Relaxed point defects in Cd3ZnO4 (Pmn21)

Each is one defect in a periodic cell, named by the atoms that it adds and removes. Nearby atoms may have rearranged, and its site needn't be the most stable one. Unless it was free, the lattice is the bulk crystal's, which may come from another functional.

N in place of one O atom (Cd24NO31Zn8, charge +1, atomic moments summing to 1.7 μB), loosely relaxed in r2SCAN:
64
Lattice="7.0527 6.117 -5.5697 7.0527 -6.117 -5.5697 -7.0527 6.117 -5.5697" pbc="T T T"
Zn 7.054 5.046 -13.91
Cd 3.533 5.143 -13.903
O 5.415 4.113 -13.364
O 8.693 4.111 -13.366
O 3.566 7.195 -13.118
Zn 3.526 7.161 -11.152
Zn 3.522 1.041 -11.143
Cd 7.05 0.956 -11.12
Zn 10.579 1.041 -11.142
Cd 1.776 4.098 -11.136
Cd 5.268 4.072 -11.146
Cd 8.828 4.072 -11.146
Cd -0.005 7.074 -11.125
Cd 1.779 10.208 -11.134
O 1.875 1.968 -10.556
O 5.16 1.964 -10.557
O 8.939 1.963 -10.558
O 3.534 5.286 -10.569
O 1.886 8.082 -10.584
O -0.005 5.042 -10.322
O 7.047 5.062 -10.341
O -0.004 11.166 -10.298
Zn 7.053 -1.047 -8.362
Cd -1.737 2.067 -8.359
Cd 1.738 2.066 -8.363
Zn -0.001 5.078 -8.36
Zn 7.053 5.068 -8.376
Cd 3.548 5.161 -8.354
Cd -1.751 8.111 -8.363
Cd 1.752 8.109 -8.364
Cd 3.522 -0.975 -8.333
Cd 5.302 2.017 -8.347
Cd 8.804 2.017 -8.346
O 5.41 -1.968 -7.779
O 8.697 -1.967 -7.782
N 0 0.789 -7.79
O 7.053 0.83 -7.772
O 5.424 4.14 -7.78
O 8.682 4.14 -7.781
O -1.657 4.168 -7.788
O 1.655 4.166 -7.789
O 0 6.945 -7.764
O 3.487 1.078 -7.549
O -3.542 7.191 -7.533
O 3.543 7.188 -7.532
Cd 7.048 -5.164 -5.588
Cd 5.267 -2.02 -5.564
Zn 3.52 1.043 -5.583
Cd -1.793 4.109 -5.57
Cd 1.785 4.109 -5.57
Cd 5.267 4.09 -5.564
Cd -0.005 0.977 -5.527
O 5.17 -4.149 -4.983
O 3.509 -0.831 -4.999
O -1.88 1.969 -5.009
O 1.87 1.968 -5.012
O 5.156 1.965 -5.013
O -3.54 5.29 -4.974
O 3.531 5.289 -4.975
O -0.004 5.036 -4.753
Cd 3.504 -0.954 -2.784
Cd -1.743 2.034 -2.784
Cd 1.742 2.034 -2.786
O 0 0.826 -2.217

N in place of one O atom (Cd24NO31Zn8, atomic moments summing to 0.8 μB), loosely relaxed in r2SCAN:
64
Lattice="7.0527 6.117 -5.5697 7.0527 -6.117 -5.5697 -7.0527 6.117 -5.5697" pbc="T T T"
Zn 7.053 5.061 -13.945
Cd 3.524 5.164 -13.921
O 8.693 4.123 -13.374
O 5.401 4.154 -13.363
O 3.531 7.194 -13.123
Zn 10.583 1.044 -11.162
Cd 8.841 4.082 -11.159
Zn 3.534 7.164 -11.159
Cd -0.001 0.953 -11.129
Zn 3.523 1.044 -11.144
Cd 7.037 0.974 -11.132
Cd 1.791 4.089 -11.138
Cd 5.286 4.085 -11.145
Cd 0.004 7.072 -11.116
Cd 1.773 10.197 -11.135
O 1.88 1.965 -10.567
O 5.158 1.972 -10.557
O 8.933 1.962 -10.582
O 3.543 5.292 -10.581
O 1.89 8.076 -10.567
O 0.009 5.039 -10.285
O 7.068 5.041 -10.336
O -0.015 11.151 -10.339
Zn 7.052 -1.041 -8.361
Cd 8.798 2.022 -8.365
Cd 3.52 5.146 -8.358
Zn 7.059 5.072 -8.371
Cd -1.771 8.159 -8.376
Cd 3.533 -0.996 -8.349
Cd -1.726 2.027 -8.344
Cd 1.761 2.026 -8.342
Cd 5.303 2.021 -8.339
Zn -0.018 5.084 -8.32
Cd 1.75 8.112 -8.348
O 5.429 -1.977 -7.765
O 8.695 -1.961 -7.78
O 0.009 0.809 -7.785
O 7.056 0.826 -7.762
O 5.421 4.149 -7.806
O 8.688 4.135 -7.781
O -1.683 4.158 -7.8
N 1.627 4.156 -7.832
O -0.037 6.973 -7.776
O 3.533 1.029 -7.55
O 3.554 7.193 -7.551
O -3.538 7.201 -7.538
Cd 0.008 0.949 -5.576
Zn 3.528 1.036 -5.592
Cd -1.797 4.093 -5.587
Cd 1.755 4.087 -5.558
Cd 5.26 4.095 -5.596
Cd 5.276 -2.035 -5.548
O 5.168 -4.156 -4.992
O 3.525 -0.834 -4.991
O -1.872 1.973 -5.016
O 1.89 1.981 -5.01
O 5.167 1.972 -5.023
O -3.535 5.284 -4.992
O 3.496 5.277 -5.008
O -0.011 5.048 -4.758
Cd 3.494 -0.946 -2.776
Cd -1.728 2.025 -2.8
Cd 1.741 2.04 -2.786
O 0.013 0.828 -2.207

N in place of one O atom (Cd24NO31Zn8, charge +3), relaxed in r2SCAN:
64
Lattice="7.0527 6.117 -5.5697 7.0527 -6.117 -5.5697 -7.0527 6.117 -5.5697" pbc="T T T"
Zn 7.09 5.018 -13.94
O 5.377 4.202 -13.429
O 8.747 4.189 -13.348
O 3.501 7.17 -13.11
Cd 0.072 0.958 -11.157
Zn 10.569 1.056 -11.169
Cd 1.791 4.073 -11.22
Cd 5.296 4.108 -11.237
Cd 8.822 4.106 -11.155
Zn 3.495 7.171 -11.16
Cd 7.063 1.03 -11.089
Zn 3.515 1.09 -11.119
Cd 1.775 10.214 -11.106
O 5.162 2.011 -10.624
O 8.968 1.997 -10.589
O 3.504 5.273 -10.587
O 1.861 8.08 -10.594
O 1.891 2.021 -10.48
O 0.028 5.121 -10.386
O 7.039 5.014 -10.288
O 0.005 11.194 -10.323
Zn 0.239 5.564 -8.593
Cd -1.744 1.58 -8.514
Cd 3.94 5.323 -8.496
Zn 7.05 -0.991 -8.411
Cd 10.519 -0.979 -8.369
Cd 8.817 2.037 -8.393
Cd 5.292 2.054 -8.43
Cd -1.803 8.204 -8.364
Cd 1.836 8.254 -8.403
Cd 3.508 -0.858 -8.322
Cd 1.701 2.01 -8.288
Zn 7.082 5.029 -8.336
O 7.042 0.864 -7.873
O 8.645 -1.969 -7.84
O 5.403 -1.911 -7.847
O 0.036 0.725 -7.706
N 0.389 3.839 -7.678
O 5.473 4.103 -7.699
O 8.714 4.117 -7.743
O 0.024 7.172 -7.742
O 3.512 7.17 -7.553
O 3.514 1.172 -7.549
O -3.558 7.239 -7.515
O -0.816 3.528 -7.424
Cd 7.027 1.07 -5.697
Cd 5.289 -2.004 -5.612
Zn 3.543 1.066 -5.602
Cd -0.055 0.932 -5.52
Cd 1.791 4.059 -5.451
Cd 5.28 4.093 -5.495
Cd -1.856 4.053 -5.237
O 5.195 -4.127 -5.068
O 3.561 -0.821 -5.002
O 1.868 1.956 -5.044
O 5.159 1.962 -4.988
O -3.543 5.329 -4.995
O 3.486 5.289 -5.04
O -1.929 1.933 -4.913
O 0.007 5.062 -4.838
Cd 3.244 -0.77 -2.875
Cd 1.703 2.046 -2.824
Cd -1.711 2.06 -2.677
O 0.014 0.801 -2.218

N in place of one O atom (Cd24NO31Zn8, charge +2, atomic moments summing to 0.8 μB), loosely relaxed in r2SCAN:
64
Lattice="7.0527 6.117 -5.5697 7.0527 -6.117 -5.5697 -7.0527 6.117 -5.5697" pbc="T T T"
Zn 7.057 4.998 -13.961
O 5.355 4.165 -13.439
O 8.745 4.18 -13.402
O 3.516 7.196 -13.123
Cd 1.768 4.066 -11.156
Cd 5.292 4.102 -11.243
Cd 8.813 4.11 -11.206
Zn 3.509 7.169 -11.17
Cd 7.05 1.015 -11.077
Zn 3.515 1.069 -11.13
Zn 10.576 1.058 -11.145
Cd 1.779 10.206 -11.091
O 5.147 2.01 -10.611
O 8.957 2.009 -10.606
O 3.509 5.272 -10.588
O 1.879 8.075 -10.58
O 1.874 1.977 -10.522
O 0.022 5.152 -10.373
O 7.041 5.006 -10.297
O -0.016 11.173 -10.347
Cd 3.879 5.339 -8.484
Zn 0.308 5.497 -8.541
Zn 7.048 -0.985 -8.354
Cd 10.522 -0.952 -8.386
Cd 3.548 -0.903 -8.362
Cd -1.695 1.738 -8.416
Cd 5.28 2.048 -8.412
Cd 8.82 2.042 -8.407
Cd -1.8 8.168 -8.393
Cd 1.817 8.217 -8.384
Cd 1.686 1.956 -8.314
Zn 7.054 5.039 -8.343
O 7.047 0.893 -7.856
O 5.415 -1.915 -7.764
O 8.663 -1.936 -7.779
O 0.025 0.674 -7.684
O 5.435 4.118 -7.72
O 8.679 4.116 -7.732
O 0.008 7.14 -7.733
O 3.511 1.12 -7.563
N 0.581 3.808 -7.639
O -0.759 3.631 -7.482
O -3.557 7.228 -7.527
O 3.539 7.2 -7.536
Cd 7.037 1.067 -5.676
Cd 7.079 -5.167 -5.597
Zn 3.521 1.063 -5.611
Cd 5.294 -2.007 -5.543
Cd -0.024 0.944 -5.506
Cd 1.728 4.08 -5.545
Cd 5.24 4.093 -5.511
Cd -1.788 4.061 -5.403
O 3.452 5.282 -5.054
O 5.185 -4.133 -5.013
O 3.533 -0.825 -5.002
O 1.88 1.972 -5.006
O 5.15 1.963 -5.018
O -3.509 5.295 -5.034
O -1.916 1.943 -4.94
O -0.007 5.087 -4.75
Cd 3.204 -0.772 -2.882
Cd 1.709 2.094 -2.797
Cd -1.706 2.095 -2.723
O 0.011 0.816 -2.237

N in place of one O atom (Cd60NO79Zn20, charge -1), relaxed in r2SCAN:
160
Lattice="-14.1055 0 0 -7.0527 -6.117 11.1395 -7.0527 12.234 5.5697" pbc="T T T"
Zn -14.11 -1.073 2.779
Cd -10.578 -0.997 2.793
Zn -7.05 -1.045 2.79
Cd -3.52 -0.967 2.803
Cd -15.814 2.035 2.803
Cd -8.826 2.03 2.806
Cd -5.302 2.019 2.796
Cd -12.353 2.055 2.798
Zn -14.074 5.056 2.788
Cd -10.614 5.115 2.793
Zn -7.045 5.073 2.774
Cd -3.538 5.161 2.791
N -12.466 4.137 3.312
O -15.777 4.161 3.339
O -14.102 0.788 3.363
O -7.058 0.831 3.369
O -8.67 4.149 3.351
O -5.409 4.14 3.355
O -7.045 6.946 3.372
O -14.139 6.963 3.362
O -10.578 1.012 3.601
O -3.511 1.067 3.596
O -17.641 7.194 3.604
O -10.551 7.186 3.605
Cd -12.327 4.089 5.479
Cd -15.882 -2.013 5.582
Cd -12.323 -2.019 5.57
Cd -8.823 -2.018 5.581
Cd -5.263 -2.017 5.585
Zn -17.613 1.044 5.561
Cd -14.067 0.985 5.567
Zn -10.589 1.044 5.56
Cd -7.054 0.969 5.584
Cd -15.854 4.102 5.551
Cd -8.862 4.106 5.556
Cd -5.268 4.092 5.568
Cd -14.096 7.046 5.571
Zn -10.58 7.133 5.562
Cd -7.057 7.068 5.585
Zn -17.628 7.157 5.565
Cd -19.378 10.2 5.576
Cd -15.87 10.19 5.576
Cd -12.325 10.189 5.567
Cd -8.84 10.189 5.572
O -15.972 1.976 6.125
O -8.939 1.976 6.128
O -5.158 1.968 6.13
O -17.622 5.28 6.149
O -19.276 8.077 6.141
O -15.981 8.072 6.146
O -12.221 8.075 6.144
O -8.939 8.074 6.149
O -17.621 11.381 6.147
O -17.626 -0.824 6.183
O -10.575 -0.836 6.16
O -12.201 1.97 6.193
O -10.586 5.285 6.207
O -10.583 11.389 6.157
O -14.099 -1.055 6.383
O -7.044 -1.063 6.405
O -14.093 5.039 6.425
O -7.057 5.033 6.384
O -21.165 11.143 6.383
O -14.096 11.155 6.395
Zn -14.107 -1.041 8.346
Cd -19.413 2.023 8.345
Cd -15.838 2.027 8.338
Cd -8.811 2.03 8.342
Zn -21.162 5.056 8.347
Cd -19.409 -4.067 8.41
Cd -15.836 -4.096 8.361
Cd -12.352 -4.097 8.356
Cd -8.801 -4.094 8.364
Cd -17.641 -0.968 8.409
Cd -10.583 -0.96 8.371
Zn -7.051 -1.041 8.375
Cd -12.361 2.037 8.382
Cd -17.621 5.138 8.359
Zn -14.097 5.068 8.373
Cd -10.592 5.145 8.396
Cd -19.414 8.116 8.355
Cd -15.839 8.126 8.359
Cd -12.362 8.139 8.356
Cd -8.808 8.122 8.361
O -15.741 -1.977 8.925
O -12.466 -1.979 8.92
O -8.702 -1.975 8.926
O -7.06 0.844 8.932
O -19.512 4.143 8.924
O -15.744 4.14 8.941
O -8.696 4.141 8.939
O -21.163 6.93 8.943
O -22.807 10.239 8.933
O -19.519 10.231 8.922
O -15.735 10.243 8.934
O -12.46 10.26 8.938
O -19.525 -1.956 8.99
O -14.107 0.826 8.95
O -12.469 4.145 8.978
O -14.097 6.944 8.971
O -17.624 1.089 9.156
O -10.576 1.068 9.179
O -17.626 7.172 9.167
O -10.59 7.187 9.194
Zn -17.629 -5.087 11.138
Zn -10.582 -5.087 11.142
Cd -15.884 -2.037 11.149
Cd -12.325 -2.037 11.136
Cd -8.846 -2.034 11.148
Cd -21.167 0.983 11.149
Zn -10.585 1.049 11.139
Zn -17.631 1.062 11.122
Cd -22.934 4.104 11.15
Cd -19.371 4.094 11.141
Zn -17.631 7.164 11.13
Cd -21.165 -5.161 11.171
Cd -14.106 -5.16 11.165
Cd -19.384 -2.022 11.24
Cd -14.114 0.962 11.158
Cd -15.881 4.106 11.151
Cd -12.322 4.098 11.181
Cd -21.158 7.088 11.155
Cd -14.094 7.102 11.181
Zn -10.583 7.17 11.153
O -19.275 -4.179 11.68
O -15.988 -4.158 11.719
O -12.221 -4.153 11.715
O -8.947 -4.155 11.72
O -17.602 -0.808 11.682
O -10.594 -0.827 11.715
O -23.058 1.988 11.71
O -19.275 1.979 11.71
O -15.988 1.987 11.709
O -12.229 1.972 11.717
O -17.632 5.295 11.733
O -10.572 5.296 11.74
O -23.039 8.096 11.716
O -19.271 8.092 11.709
O -15.994 8.094 11.717
O -12.213 8.104 11.754
O -14.097 -1.072 11.95
O -21.203 -1.036 11.939
O -21.148 5.056 11.959
O -14.106 5.064 11.97
Cd -22.916 2.035 13.923
Cd -19.405 1.976 13.933
Cd -15.844 2.022 13.922
Cd -12.363 2.031 13.931
Zn -21.142 5.062 13.923
Cd -17.633 5.136 13.945
Zn -14.103 5.083 13.931
Cd -24.678 5.154 13.952
O -19.512 4.116 14.491
O -15.74 4.145 14.498
O -22.793 4.154 14.501
O -12.462 4.15 14.499
O -21.145 6.937 14.517
O -14.107 6.954 14.518
O -24.669 7.185 14.741
O -17.632 7.172 14.746
